Relaxed structures from a DFT study of an O vacancy near the interface of amorphous HfO2 on amorphous InGaZn4O7

They can include metastable forms and reference structures, such as a clean host or a free molecule. Learned potentials proposed many of the starting structures, and made any amorphous part.

A periodic cell (Ga11Hf40In11O156Zn44), relaxed in r2SCAN:
262
Lattice="11 0 0 0 11 0 0 0 26.5684" pbc="T T T"
O 4.376 8.751 0.426
O 0.012 7.116 0.465
O 2.974 6.509 0.771
O 9.732 9.486 0.775
In 1.45 2.499 0.912
O 6.819 8.995 0.865
Zn 7.38 7.139 1.144
Zn 0.178 10.776 1.097
O 6.21 5.603 1.308
O 5.207 0.066 1.54
Zn 5.934 1.869 1.485
O 1.331 4.484 1.501
O 1.869 9.96 1.511
In 8.023 10.527 1.595
Zn 2.867 8.39 1.845
O 10.849 1.553 2.019
Zn 4.491 5.931 2.106
Zn 3.352 0.073 2.179
Zn 10.23 7.909 2.182
O 7.801 1.474 2.281
O 2.633 1.845 2.502
O 5.307 3.377 2.468
Zn 5.59 9.094 2.523
O 8.912 4.139 2.631
Zn 6.934 4.367 2.7
O 8.481 7.259 2.737
Ga 9.303 2.376 2.795
O 4.335 7.728 2.982
Zn 1.472 5.157 3.276
O 7.093 9.944 3.544
O 0.131 6.531 3.594
O 3.45 5.38 3.663
Zn 0.986 1.819 3.753
In 3.748 3.194 3.794
O 10.302 9.183 3.859
O 4.035 10.518 3.984
In 9.064 5.717 4.115
Zn 5.831 0.214 4.372
O 1.708 3.51 4.445
O 9.969 1.874 4.508
O 2.222 8.334 4.48
Zn 8.267 8.749 4.532
O 7.113 4.874 4.601
Ga 3.619 6.966 4.726
Ga 0.431 7.96 4.748
Zn 10.185 10.934 4.724
O 5.101 2.034 4.978
O 1.299 0.272 5.087
Ga 2.769 9.999 5.158
Zn 6.438 3.339 5.489
O 8.325 7.189 5.651
O 10.093 4.96 5.848
O 5.086 7.33 5.771
Zn 1.082 4.668 5.941
Zn 9.601 3.063 6.119
Zn 6.581 6.115 6.123
O 8.918 10.326 6.072
O 2.436 6.091 6.231
O 6.043 10.818 6.364
Ga 1.221 1.33 6.648
O 0.148 7.922 6.556
Zn 4.722 1.304 6.744
O 7.817 2.386 6.724
Zn 5.415 8.963 6.73
Ga 7.731 0.468 6.922
O 0.489 2.976 6.93
O 5.394 4.448 6.868
O 3.304 9.437 6.867
In 9.516 6.554 7.328
O 2.898 1.09 7.387
Zn 10.247 9.539 7.365
Zn 3.761 5.26 7.458
Zn 2.025 7.652 7.55
O 0.117 0.281 7.699
O 7.68 5.497 7.94
O 6.408 8.309 8.326
In 6.659 3.597 8.4
O 5.27 1.983 8.494
Ga 2.699 10.426 8.456
O 7.752 0.24 8.74
Zn 0.653 3.859 8.722
O 2.627 4.103 8.847
O 10.733 5.565 8.766
O 3.511 6.864 8.804
O 9.462 8.364 8.752
O 1.493 9.062 8.856
Zn 3.354 2.319 9.186
Ga 0.261 0.891 9.441
Zn 4.674 8.315 9.372
Zn 5.788 0.495 9.592
In 6.77 6.409 9.583
O 4.232 10.204 9.589
O 2.067 0.734 9.827
O 10.684 2.564 9.81
In 7.755 9.31 9.776
O 5.359 4.868 10.04
In 10.982 8.896 10.319
Zn 8.306 1.323 10.435
O 7.412 3.088 10.427
In 3.286 5.468 10.384
O 10.147 10.844 10.415
Ga 10.302 5.891 10.5
O 6.071 7.973 10.818
O 8.442 6.094 10.907
O 4.098 2.04 11.026
O 6.93 10.949 11.092
O 0.557 7.078 11.152
Zn 5.598 3.296 11.304
O 8.946 8.833 11.514
In 3.362 10.932 11.5
Zn 8.422 4.244 11.668
Zn 10.781 2.602 11.751
O 10.425 4.527 11.764
O 1.623 9.756 11.987
O 2.309 4.517 12.072
O 3.715 6.851 12.083
O 9.125 1.562 12.337
Zn 2.054 7.904 12.286
Zn 9.43 10.582 12.258
Zn 2.786 2.623 12.395
Ga 5.197 7.91 12.466
Zn 8.286 7.359 12.556
O 4.708 9.677 12.659
Zn 6.42 10.707 12.925
O 1.057 1.825 12.952
O 5.133 3.893 13.14
Zn 0.626 5.37 13.094
O 3.688 0.919 13.438
Zn 3.619 5.204 13.371
O 6.489 6.998 13.434
O 8.159 4.075 13.609
Zn 1.09 10.728 13.698
O 6.611 1.52 13.818
Ga 8.319 2.241 13.898
O 9.486 6.682 13.944
O 1.394 7.03 13.893
O 10.19 9.93 13.922
Zn 6.431 5.015 14.005
O 7.159 9.56 14.32
Zn 10.764 8.076 14.365
Hf 4.841 2.138 14.617
O 10.903 4.244 14.642
Zn 4.03 10.157 14.621
O 2.942 3.112 14.722
Hf 1.002 2.553 14.931
O 4.465 8.18 14.933
O 2.179 9.547 14.957
O 3.325 5.67 15.18
O 9.402 1.591 15.26
Hf 9.243 5.226 15.33
Hf 8.739 10.319 15.397
O 1.009 0.701 15.525
Hf 6.468 7.836 15.522
O 7.205 5.877 15.612
Hf 2.571 7.518 15.616
O 4.741 0.659 16.027
O 5.232 3.671 15.966
O 0.603 7.935 16.247
O 8.423 8.362 16.165
O 8.162 3.772 16.317
O 7.525 0.524 16.539
Hf 3.318 4.309 16.644
O 10.215 9.989 16.673
O 1.558 3.215 16.79
Hf 1.283 10.187 16.853
O 5.907 9.19 17.037
O 9.732 6.008 17.126
O 5.43 6.654 17.098
Hf 8.655 2.106 17.324
O 2.875 8.775 17.306
Hf 6.53 4.781 17.397
Hf 10.009 8.018 17.482
O 2.604 6.033 17.604
Hf 5.853 0.145 17.655
O 1.89 0.632 18.082
Hf 4.54 8.092 18.175
O 10.12 1.012 18.311
O 10.152 3.506 18.279
O 4.662 4.298 18.329
O 7.189 2.958 18.448
Hf 0.848 2.242 18.501
O 0.242 9.353 18.731
O 7.64 5.839 18.78
O 8.663 8.768 18.945
O 7.515 0.43 19.032
O 4.823 9.946 19.033
O 2.206 3.707 19.147
O 5.018 1.539 19.199
Hf 9.507 5.175 19.232
O 0.209 6.744 19.173
Hf 1.936 5.722 19.459
Hf 9.35 10.648 19.612
O 5.621 7.447 19.844
Hf 4.081 3.275 19.983
O 2.887 7.551 19.98
Hf 7.598 7.809 20.335
Hf 1.117 8.721 20.349
Hf 7.162 2.069 20.405
O 2.372 10.281 20.549
Hf 4.302 0.058 20.555
O 0.604 1.996 20.556
O 8.563 3.755 20.583
O 8.978 1.203 20.92
O 10.898 4.802 20.927
O 8.963 6.566 20.884
O 5.78 3.558 21.042
O 3.292 5.019 21.023
O 10.833 10.259 21.147
O 3.241 1.707 21.176
O 6.093 0.536 21.437
O 8.29 9.588 21.374
Hf 10.049 2.827 21.577
Hf 4.565 7.506 21.564
Hf 1.535 0.675 21.841
O 0.232 7.65 21.943
O 4.575 9.514 21.958
O 6.579 8.027 22.206
Hf 10.008 5.913 22.474
O 2.887 7.08 22.642
O 7.534 2.507 22.711
O 5.274 5.944 22.683
Hf 6.434 10.126 22.815
Hf 6.505 4.195 22.888
Hf 9.701 10.053 22.907
O 10.825 1.234 22.982
O 1.686 9.846 23.014
Hf 3.191 4.957 23.076
O 1.676 3.758 23.18
O 8.001 5.678 23.164
O 10.087 3.99 23.278
O 8.164 0.026 23.611
O 4.624 3.574 23.644
Hf 1.382 7.867 23.655
O 2.309 1.211 23.767
O 8.722 8.418 23.844
O 5.646 0.587 24.236
Hf 6.989 7.177 24.158
O 10.834 6.688 24.38
Hf 0.56 2.597 24.485
O 5.831 8.89 24.574
O 10.905 9.479 24.633
Hf 7.615 1.664 24.731
O 2.466 5.99 24.825
Hf 4.043 2.021 24.891
O 7.247 3.825 24.933
Hf 1.882 10.592 24.98
O 9.466 2.124 25.108
Zn 9.154 4.131 25.102
O 2.48 8.636 25.175
O 5.518 6.202 25.281
O 2.434 3.013 25.706
Hf 9.78 8.099 25.687
O 3.633 0.183 25.811
O 10.986 4.138 25.788
Hf 3.927 7.317 25.771
O 8.164 6.926 25.868
O 0.775 0.934 26.018
Hf 5.526 10.281 26.163
O 7.277 0.392 26.304
O 5.354 2.602 26.26
Zn 5.973 4.492 26.292
Hf 1.174 5.618 26.449

A periodic cell (Ga11Hf40In11O156Zn44), relaxed in r2SCAN:
262
Lattice="11 0 0 0 11 0 0 0 26.5684" pbc="T T T"
O 3.237 6.38 0.228
O 0.069 6.973 0.576
O 6.57 8.834 0.827
In 1.637 2.59 0.936
O 9.786 9.45 0.926
Zn 7.44 7.093 1.095
O 1.901 9.975 1.096
Zn 0.042 10.923 1.112
Zn 2.939 8.304 1.161
O 6.26 5.555 1.323
O 1.517 4.593 1.378
Zn 5.997 1.759 1.492
In 7.917 10.347 1.576
O 5.309 10.919 1.552
Zn 4.456 5.968 1.897
O 10.914 1.653 2.042
Zn 3.41 0.034 2.092
Zn 10.214 7.815 2.201
O 7.858 1.332 2.26
O 5.335 3.268 2.449
O 2.69 1.784 2.522
O 4.123 7.785 2.574
Zn 5.501 9.055 2.637
O 8.881 4.074 2.661
Zn 6.903 4.323 2.728
Ga 9.296 2.316 2.805
O 8.45 7.227 2.764
Zn 1.475 5.179 3.193
O 3.486 5.405 3.538
O 0.11 6.477 3.627
O 7.053 9.85 3.554
Zn 1.002 1.81 3.767
In 3.777 3.206 3.78
O 10.3 9.136 3.896
O 4.03 10.451 3.927
In 9.032 5.667 4.125
Zn 5.815 0.195 4.365
O 1.71 3.541 4.36
O 9.965 1.823 4.526
O 2.211 8.289 4.512
Zn 8.266 8.692 4.539
O 7.082 4.829 4.616
Ga 3.529 6.897 4.706
Zn 10.176 10.891 4.734
Ga 0.422 7.915 4.768
O 5.079 2.008 4.989
O 1.307 0.239 5.076
Ga 2.776 9.958 5.138
Zn 6.425 3.301 5.524
O 5.097 7.38 5.526
O 8.287 7.139 5.666
Zn 1.052 4.636 5.892
O 10.066 4.913 5.85
Zn 9.587 3.017 6.129
Zn 6.516 6.105 6.084
O 8.897 10.279 6.074
O 2.442 6.039 6.199
O 6.021 10.789 6.346
Ga 1.2 1.285 6.648
O 0.132 7.867 6.577
O 7.799 2.346 6.736
Zn 5.376 8.916 6.688
Zn 4.703 1.266 6.754
Ga 7.712 0.426 6.916
O 0.502 2.952 6.91
O 5.362 4.463 6.865
O 3.305 9.402 6.858
In 9.476 6.51 7.33
O 2.878 1.05 7.375
Zn 10.237 9.507 7.371
Zn 3.705 5.199 7.498
Zn 1.995 7.625 7.561
O 0.057 0.285 7.701
O 7.653 5.456 7.951
O 6.348 8.26 8.286
In 6.612 3.584 8.418
O 5.229 1.965 8.509
Ga 2.69 10.404 8.451
O 7.712 0.2 8.736
Zn 0.644 3.822 8.718
O 10.699 5.511 8.744
O 9.412 8.344 8.746
O 3.46 6.843 8.816
O 1.441 9.072 8.828
O 2.61 4.092 8.865
Zn 3.324 2.306 9.203
Zn 4.64 8.297 9.368
Ga 0.246 0.878 9.452
Zn 5.793 0.465 9.577
In 6.74 6.388 9.575
O 4.224 10.197 9.568
O 2.059 0.73 9.811
In 7.703 9.278 9.778
O 10.716 2.554 9.871
O 5.333 4.847 10.034
In 10.92 8.894 10.306
Zn 8.285 1.308 10.442
O 7.362 3.06 10.433
In 3.276 5.449 10.432
O 10.118 10.855 10.436
Ga 10.277 5.842 10.476
O 6.059 7.963 10.801
O 8.421 6.07 10.888
O 4.012 2.101 11.075
O 0.526 7.06 11.082
O 6.926 10.947 11.107
Zn 5.557 3.309 11.356
O 8.932 8.826 11.506
In 3.377 10.979 11.492
Zn 8.4 4.21 11.649
Zn 10.749 2.566 11.833
O 10.396 4.499 11.768
O 1.638 9.761 11.898
O 2.234 4.573 12.087
O 3.729 6.845 12.101
Zn 2.08 7.902 12.1
Zn 9.325 10.581 12.275
O 9.065 1.567 12.36
Zn 2.69 2.646 12.453
Zn 8.28 7.338 12.526
Ga 5.177 7.958 12.478
O 4.723 9.734 12.565
Zn 6.378 10.78 12.965
O 0.965 1.72 13.119
Zn 0.537 5.485 13.072
O 5.107 3.998 13.17
O 6.504 7.08 13.433
O 3.711 0.933 13.479
Zn 3.47 5.161 13.539
Zn 1.029 10.734 13.541
O 8.127 4.081 13.584
O 6.514 1.611 13.819
O 1.373 7.209 13.756
Ga 8.25 2.243 13.935
Zn 6.425 5.119 13.95
O 9.537 6.633 13.856
O 10.196 9.969 13.917
O 7.187 9.647 14.343
O 2.893 3.195 14.439
Zn 10.688 8.101 14.369
O 10.919 4.267 14.645
Zn 4.008 10.316 14.629
Hf 4.779 2.279 14.665
O 4.465 8.361 14.799
Hf 1.044 2.676 15.033
O 2.036 9.939 15.024
O 9.323 1.525 15.257
Hf 9.195 5.198 15.274
O 3.146 5.864 15.33
Hf 2.539 7.799 15.4
Hf 6.492 7.917 15.542
Hf 8.792 10.327 15.456
O 7.2 5.92 15.584
O 5.098 3.812 16.039
O 4.714 0.77 16.066
O 8.46 8.349 16.134
O 0.625 7.837 16.166
O 0.809 1.211 16.323
O 8.118 3.713 16.251
O 7.524 0.462 16.593
O 10.301 9.944 16.729
O 1.802 3.496 16.779
Hf 3.39 4.715 16.97
O 9.628 5.969 17.041
O 5.359 6.67 17.026
O 5.872 9.166 17.074
Hf 1.323 10.308 17.079
O 2.905 8.859 17.169
Hf 8.661 2.073 17.376
Hf 6.596 4.825 17.364
Hf 10.127 7.943 17.505
Hf 5.797 0.125 17.642
O 10.195 3.458 18.175
O 2.878 6.302 18.158
Hf 4.402 7.999 18.223
Hf 0.958 2.238 18.328
O 2.1 0.609 18.398
O 10.101 0.965 18.421
O 7.301 3.118 18.5
O 4.862 4.465 18.452
O 7.647 5.946 18.778
O 0.563 9.19 18.763
O 8.749 8.718 18.89
O 7.42 0.607 19.015
O 0.058 6.553 18.97
O 4.682 9.983 19
O 2.287 3.838 19.134
Hf 9.51 5.126 19.138
O 4.997 1.665 19.189
Hf 9.132 10.63 19.639
Hf 1.745 5.811 19.824
O 5.553 7.415 19.86
Hf 4.157 3.402 19.963
Hf 7.572 7.703 20.221
O 2.866 7.711 20.349
Hf 4.333 0.151 20.53
O 0.708 1.996 20.484
Hf 7.154 2.193 20.473
O 8.625 3.812 20.64
Hf 1.172 8.984 20.632
O 10.992 4.687 20.781
O 9.056 6.595 20.878
O 2.374 10.553 20.934
O 8.928 1.242 20.959
O 7.771 9.626 21.03
O 5.814 3.767 21.106
O 10.422 9.978 21.115
O 3.175 5.036 21.195
O 3.483 1.953 21.333
O 6.044 0.702 21.47
Hf 10.137 2.78 21.483
O 0.78 6.978 21.664
Hf 4.605 7.492 21.67
O 4.748 9.532 21.771
Hf 1.785 1.159 22.017
O 6.642 7.771 22.228
Hf 10.082 5.794 22.385
Hf 6.547 10.067 22.606
O 7.461 2.56 22.759
O 1.026 9.387 22.847
O 10.893 1.222 22.952
O 1.72 3.096 23.025
Hf 6.545 4.272 23.008
O 4.893 5.849 22.961
Hf 3.213 4.439 23.081
Hf 10.02 10.264 23.135
O 10.179 3.916 23.192
O 8.1 5.673 23.236
O 3.457 7.945 23.368
O 8.189 0.027 23.498
Hf 1.496 7.601 23.488
O 4.765 3.382 23.723
O 9.159 8.473 23.78
O 2.433 0.685 23.977
O 5.63 0.518 24.304
O 10.879 6.537 24.254
Hf 7.457 7.34 24.261
O 2.494 5.782 24.408
O 6.196 8.93 24.471
Hf 0.517 2.385 24.65
Hf 7.604 1.579 24.712
Hf 4.111 1.867 24.985
O 7.379 3.776 24.99
Zn 9.258 4.106 25.009
O 10.821 10.128 25.01
O 9.507 2.032 25.107
Hf 4.199 7.047 25.072
O 5.979 6.236 25.28
O 1.442 8.272 25.405
Hf 2.021 10.321 25.539
O 2.515 3.047 25.577
O 0.078 4.098 25.723
Hf 10.234 8.262 25.704
O 8.511 7.208 25.982
O 3.939 8.844 25.978
Hf 5.562 10.204 26.065
O 3.721 0.324 26.2
O 0.95 1.03 26.208
O 7.367 0.247 26.256
O 5.513 2.522 26.266
Hf 1.267 5.665 26.283
Zn 6.148 4.407 26.359

A periodic cell (Ga11Hf40In11O156Zn44, charge +2), relaxed in r2SCAN:
262
Lattice="11 0 0 0 11 0 0 0 26.5684" pbc="T T T"
O 4.381 8.76 0.443
O 0.041 7.101 0.511
O 2.987 6.525 0.761
O 9.737 9.468 0.821
In 1.417 2.519 0.894
O 6.831 8.987 0.863
Zn 7.382 7.128 1.148
Zn 0.188 10.765 1.062
O 6.216 5.586 1.347
Zn 5.948 1.852 1.473
O 1.367 4.502 1.494
O 5.208 0.051 1.557
O 1.852 9.95 1.584
In 8.021 10.518 1.595
Zn 2.86 8.377 1.807
O 10.85 1.543 2.037
Zn 4.489 5.958 2.099
Zn 3.347 0.077 2.165
Zn 10.238 7.911 2.196
O 7.813 1.444 2.332
O 2.626 1.856 2.482
O 5.373 3.327 2.543
Zn 5.573 9.102 2.482
O 8.932 4.122 2.671
Zn 6.959 4.37 2.72
Ga 9.313 2.356 2.812
O 8.489 7.25 2.761
O 4.321 7.742 2.999
Zn 1.493 5.163 3.26
O 0.145 6.518 3.631
O 7.083 9.925 3.551
Zn 1.001 1.813 3.74
O 3.468 5.381 3.672
In 3.748 3.186 3.762
O 10.298 9.173 3.897
O 4.017 10.552 3.996
In 9.08 5.712 4.13
Zn 5.821 0.201 4.363
O 9.986 1.865 4.531
O 1.728 3.503 4.452
O 2.221 8.334 4.532
Zn 8.258 8.721 4.506
O 7.137 4.867 4.634
Ga 3.628 6.98 4.721
Zn 10.187 10.928 4.741
Ga 0.432 7.954 4.771
O 5.078 2.033 4.997
O 1.301 0.278 5.097
Ga 2.769 10.008 5.163
Zn 6.41 3.338 5.473
O 8.327 7.189 5.667
O 5.077 7.327 5.8
Zn 1.085 4.667 5.937
O 10.095 4.956 5.866
Zn 9.597 3.063 6.123
Zn 6.584 6.12 6.125
O 8.917 10.348 6.091
O 2.428 6.089 6.243
O 6.048 10.818 6.362
O 0.137 7.923 6.575
Ga 1.216 1.335 6.652
Zn 4.716 1.282 6.744
O 7.809 2.397 6.724
Zn 5.413 8.968 6.751
Ga 7.725 0.478 6.936
O 0.491 2.979 6.931
O 5.39 4.458 6.863
O 3.316 9.463 6.874
In 9.509 6.561 7.34
O 2.894 1.109 7.391
Zn 10.235 9.546 7.382
Zn 3.771 5.287 7.457
Zn 2.021 7.656 7.557
O 0.119 0.285 7.7
O 7.664 5.51 7.959
O 6.403 8.322 8.349
In 6.634 3.623 8.403
O 5.281 1.991 8.473
Ga 2.696 10.436 8.459
O 7.75 0.253 8.747
Zn 0.661 3.864 8.725
O 2.634 4.117 8.835
O 10.726 5.561 8.756
O 3.521 6.88 8.808
O 9.447 8.364 8.755
O 1.486 9.072 8.844
Zn 3.354 2.331 9.177
Ga 0.262 0.895 9.445
Zn 4.674 8.329 9.419
Zn 5.771 0.536 9.625
In 6.777 6.433 9.608
O 4.231 10.218 9.581
O 2.067 0.742 9.823
O 10.696 2.571 9.804
In 7.752 9.329 9.793
O 5.369 4.874 10.003
In 10.987 8.906 10.328
Zn 8.305 1.331 10.44
O 7.417 3.103 10.396
In 3.295 5.478 10.379
O 10.142 10.842 10.399
Ga 10.308 5.898 10.493
O 6.069 7.975 10.845
O 8.453 6.099 10.897
O 4.128 2.038 10.988
O 0.575 7.082 11.116
O 6.926 10.957 11.086
Zn 5.613 3.307 11.301
O 8.954 8.838 11.508
In 3.357 10.936 11.499
Zn 8.431 4.252 11.667
O 10.438 4.532 11.746
Zn 10.8 2.613 11.753
O 2.33 4.509 12.027
O 1.618 9.753 11.954
O 3.723 6.861 12.051
O 9.132 1.571 12.31
Zn 2.061 7.91 12.281
Zn 9.45 10.591 12.259
Zn 2.812 2.623 12.392
Ga 5.192 7.916 12.53
Zn 8.302 7.369 12.574
O 4.714 9.697 12.634
O 1.073 1.825 12.937
Zn 6.428 10.709 12.929
O 5.141 3.906 13.107
Zn 0.588 5.389 13.108
Zn 3.614 5.203 13.345
O 3.695 0.944 13.398
O 6.519 6.982 13.426
O 8.164 4.075 13.587
Zn 1.103 10.731 13.695
O 6.621 1.53 13.783
Ga 8.332 2.246 13.887
O 9.533 6.668 13.922
O 1.41 7.024 13.87
O 10.212 9.931 13.906
Zn 6.441 5.003 14.021
O 7.194 9.556 14.293
Zn 10.784 8.081 14.377
Hf 4.858 2.139 14.599
O 10.906 4.234 14.632
Zn 4.051 10.164 14.623
O 2.958 3.121 14.696
O 4.503 8.169 14.835
Hf 1.02 2.554 14.928
O 2.201 9.546 14.921
O 3.353 5.678 15.145
O 9.416 1.578 15.233
Hf 9.268 5.24 15.354
Hf 8.762 10.322 15.391
O 1.037 0.702 15.516
Hf 6.49 7.834 15.523
O 7.237 5.881 15.612
Hf 2.599 7.524 15.591
O 5.258 3.681 15.924
O 4.753 0.649 15.989
O 0.636 7.926 16.234
O 8.451 8.359 16.15
O 8.187 3.772 16.292
O 7.538 0.522 16.522
Hf 3.344 4.314 16.607
O 10.247 9.986 16.658
O 1.583 3.224 16.779
Hf 1.316 10.195 16.855
O 5.911 9.191 17.013
O 9.777 6.017 17.142
O 5.445 6.664 17.078
Hf 8.67 2.107 17.302
O 2.926 8.796 17.253
Hf 6.548 4.778 17.389
O 2.651 6.066 17.55
Hf 10.034 8.025 17.474
Hf 5.862 0.14 17.643
O 1.897 0.647 18.085
Hf 4.547 8.087 18.18
O 10.127 1.01 18.289
O 10.153 3.512 18.276
O 4.666 4.29 18.3
O 7.183 2.936 18.409
Hf 0.849 2.261 18.505
O 0.298 9.332 18.715
O 7.656 5.818 18.763
O 8.702 8.753 18.941
O 7.506 0.402 19.015
O 4.844 9.939 19.03
O 2.205 3.727 19.15
O 5.028 1.528 19.193
Hf 9.508 5.156 19.277
O 0.276 6.735 19.257
Hf 2.02 5.755 19.406
Hf 9.352 10.66 19.598
O 5.637 7.429 19.85
O 2.94 7.585 19.926
Hf 4.085 3.264 19.965
Hf 7.607 7.813 20.33
Hf 7.157 2.053 20.368
Hf 1.112 8.709 20.367
Hf 4.297 0.045 20.551
O 0.576 2.028 20.553
O 8.53 3.735 20.557
O 2.371 10.27 20.559
O 8.966 1.205 20.884
O 8.933 6.554 20.91
O 10.81 4.801 21.016
O 3.351 5.036 20.99
O 3.232 1.708 21.147
O 5.778 3.527 21.054
O 10.83 10.278 21.109
O 6.094 0.523 21.438
O 8.296 9.563 21.364
Hf 10.008 2.83 21.612
Hf 4.57 7.492 21.558
Hf 1.513 0.699 21.818
O 0.099 7.775 22.038
O 4.574 9.497 21.963
O 6.587 8.015 22.217
Hf 9.954 5.928 22.534
O 2.801 7.065 22.531
O 7.591 2.481 22.714
O 5.253 5.957 22.747
Hf 6.445 10.116 22.802
Hf 6.493 4.133 22.903
Hf 9.764 9.873 22.873
O 10.841 1.282 22.967
Hf 3.191 4.961 23.043
O 1.596 9.86 23.005
O 1.669 3.782 23.168
O 7.961 5.612 23.182
O 10.071 3.994 23.341
O 4.611 3.558 23.641
O 8.234 10.884 23.64
Hf 1.398 7.853 23.667
O 2.313 1.215 23.758
O 8.814 8.232 23.796
Hf 6.982 7.14 24.153
O 5.689 0.573 24.251
Hf 0.566 2.612 24.468
O 10.915 6.635 24.469
O 5.842 8.864 24.595
Hf 7.701 1.577 24.69
O 10.916 9.44 24.7
O 2.523 6.021 24.803
Hf 4.03 2.036 24.916
O 7.233 3.724 24.967
Hf 1.881 10.598 24.951
O 9.516 2.077 25.132
O 2.56 8.662 25.109
Zn 9.139 4.07 25.152
O 5.553 6.182 25.333
O 2.409 3.034 25.689
Hf 9.807 8.042 25.715
O 3.64 0.182 25.806
O 10.978 4.109 25.847
Hf 3.971 7.325 25.761
O 8.164 6.912 25.888
O 0.803 0.917 26.045
Hf 5.529 10.287 26.147
O 7.262 0.43 26.342
O 5.234 2.642 26.347
Zn 5.971 4.469 26.307
Hf 1.188 5.614 26.406
